Relaxed structures: R-3m KPrS2(10-14) on P4mm BaTiO3(210)

1 cell of KPrS2(10-14) on 1 of BaTiO3(210), with [1-210] along [001]; the film is strained by +1.4% and −4.0% in the plane and +0.7% along its normal. The learned potential PET-MAD placed the film on the substrate, for up to three pairs of terminations. DFT then relaxed up to 6 Å on each side of the interface, with the rest of the substrate held and the rest of the film rigid, and the same atoms of each slab alone.

The interface (11 Ba, 6 K, 33 O, 6 Pr, 12 S and 11 Ti atoms), relaxed in r2SCAN+rVV10:
79
Lattice="4.0379 0 0 0 8.891 0 0 0 50.4" pbc="T T F"
O 1.963 1.147 6.949
Ba 4.011 5.435 7.081
O 3.969 2.899 7.737
O 1.975 7.042 7.803
Ti 2.055 2.573 7.926
Ba 0.012 0.02 8.38
O 1.955 4.552 8.536
Ti 2.047 6.312 9.512
O 3.962 6.265 9.544
O 1.974 1.81 9.587
O 1.954 8.04 10.43
Ba 0.009 3.605 10.483
Ti 2.115 0.859 11.349
O 3.939 0.886 11.31
O 1.971 5.321 11.349
O 1.974 2.667 12.219
Ba 0.013 7.113 12.219
O 1.974 0 13.108
Ti 2.087 4.446 13.108
O 3.953 4.446 13.108
Ba 0.013 1.778 13.998
O 1.974 6.224 13.998
O 1.974 3.556 14.887
Ti 2.087 8.002 14.887
O 3.953 8.002 14.887
O 1.974 0.889 15.776
Ba 0.013 5.335 15.776
Ti 2.087 2.667 16.665
O 3.953 2.667 16.665
O 1.974 7.113 16.665
Ba 0.013 0 17.554
O 1.974 4.446 17.554
O 1.974 1.778 18.443
Ti 2.087 6.224 18.443
O 3.953 6.224 18.443
Ba 0.013 3.556 19.332
O 1.974 8.002 19.332
Ti 2.087 0.889 20.221
O 3.953 0.889 20.221
O 1.974 5.335 20.221
Ba 0.01 7.168 21.141
O 1.964 2.714 21.153
O 1.965 0.062 21.918
Ti 2.094 4.501 21.938
O 3.938 4.428 22.07
Ba 4.034 1.71 22.856
O 1.956 6.168 22.875
O 3.954 7.976 23.72
Ti 2.077 7.913 23.899
O 1.979 3.546 24.034
O 1.978 0.912 24.64
Ba 4.032 5.352 24.765
O 1.976 7.102 25.431
Ti 2.013 2.446 25.471
O 3.985 2.638 25.804
K 4.003 7.809 27.145
S 1.984 4.824 27.471
S 1.983 1.101 28.085
Pr 4.005 3.081 28.193
Pr 1.982 0.864 31.009
S 4 2.909 30.999
K 1.982 5.398 30.951
S 4 7.777 31.146
S 1.982 0.862 33.885
K 3.999 3.262 34.053
Pr 3.999 7.709 34.053
S 1.978 5.662 34.224
S 4.002 7.705 36.94
K 1.98 1.214 37.108
Pr 1.98 5.661 37.109
S 3.997 3.614 37.28
S 1.98 5.578 40.031
Pr 3.999 3.564 40.205
K 3.999 7.982 40.187
S 1.978 1.509 40.307
Pr 1.98 1.348 43.129
S 4.002 3.41 43.085
K 1.984 5.904 43.304
S 3.999 8.343 43.384

The strained slab of R-3m KPrS2(10-14) alone (6 K, 6 Pr and 12 S atoms), relaxed in r2SCAN+rVV10:
24
Lattice="4.0379 0 0 0 8.891 0 0 0 28.8" pbc="T T F"
S 1.979 4.847 6.645
K 3.998 7.315 6.656
S 1.979 0.919 6.93
Pr 3.998 2.965 6.963
S 3.998 2.802 9.726
Pr 1.979 0.756 9.799
K 1.98 5.255 9.823
S 3.998 7.66 9.967
S 1.98 0.759 12.698
K 3.997 3.16 12.866
Pr 3.996 7.607 12.867
S 1.975 5.56 13.038
S 3.999 7.603 15.754
K 1.978 1.112 15.922
Pr 1.977 5.559 15.922
S 3.994 3.512 16.093
S 1.977 5.476 18.845
Pr 3.996 3.462 19.019
K 3.996 7.88 19
S 1.975 1.407 19.121
Pr 1.977 1.246 21.943
S 3.999 3.308 21.899
K 1.981 5.802 22.117
S 3.996 8.241 22.198

The interface (11 Ba, 6 K, 33 O, 6 Pr, 12 S and 11 Ti atoms), relaxed in r2SCAN+rVV10:
79
Lattice="4.0379 0 0 0 8.891 0 0 0 50.4" pbc="T T F"
O 3.878 2.6 6.678
Ti 2.057 2.871 7.11
O 1.995 7.292 7.121
Ba 4.03 8.812 7.759
O 1.975 4.438 7.857
O 1.952 1.781 8.511
Ti 2.083 6.333 8.566
O 3.945 6.262 8.792
Ba 0.004 3.646 9.699
O 1.95 8.058 9.669
O 3.93 0.906 10.462
Ti 2.094 0.82 10.6
O 1.968 5.273 10.613
O 1.96 2.625 11.385
Ba 0.011 7.054 11.381
O 1.974 0 12.313
Ti 2.087 4.446 12.313
O 3.953 4.446 12.313
Ba 0.013 1.778 13.202
O 1.974 6.224 13.202
O 1.974 3.556 14.091
Ti 2.087 8.002 14.091
O 3.953 8.002 14.091
O 1.974 0.889 14.98
Ba 0.013 5.335 14.98
Ti 2.087 2.667 15.869
O 3.953 2.667 15.869
O 1.974 7.113 15.869
Ba 0.013 0 16.758
O 1.974 4.446 16.758
O 1.974 1.778 17.647
Ti 2.087 6.224 17.647
O 3.953 6.224 17.647
Ba 0.013 3.556 18.537
O 1.974 8.002 18.537
Ti 2.087 0.889 19.426
O 3.953 0.889 19.426
O 1.974 5.335 19.426
O 1.972 2.689 20.319
Ba 0.013 7.132 20.339
O 1.972 0.041 21.183
Ti 2.119 4.477 21.173
O 3.934 4.452 21.223
Ba 0.014 1.721 22.031
O 1.952 6.201 22.108
O 1.962 3.562 22.98
Ti 2.056 7.872 23.039
O 3.952 7.979 22.998
O 1.933 0.807 24.05
Ba 0.01 5.315 24.305
Ti 2.094 2.66 24.54
O 3.938 2.493 24.663
O 1.973 7.16 24.718
Ba 4.005 8.796 25.568
O 1.92 4.002 25.774
S 3.971 6.189 27.891
Pr 1.948 4.172 28.039
S 3.967 2.009 28.314
K 1.955 8.452 28.614
S 1.948 4.097 31.056
Pr 3.967 2.131 31.26
K 3.968 6.494 31.295
S 1.948 0.088 31.503
S 3.968 2.089 34.173
Pr 1.947 0.046 34.341
K 1.948 4.49 34.341
S 3.964 6.89 34.513
S 1.95 0.042 37.228
K 3.966 2.442 37.397
Pr 3.966 6.889 37.397
S 1.945 4.842 37.568
S 3.966 6.806 40.319
K 1.947 0.319 40.475
Pr 1.947 4.792 40.493
S 3.964 2.737 40.595
Pr 3.966 2.576 43.418
S 1.95 4.638 43.374
K 3.97 7.132 43.592
S 1.947 0.68 43.672
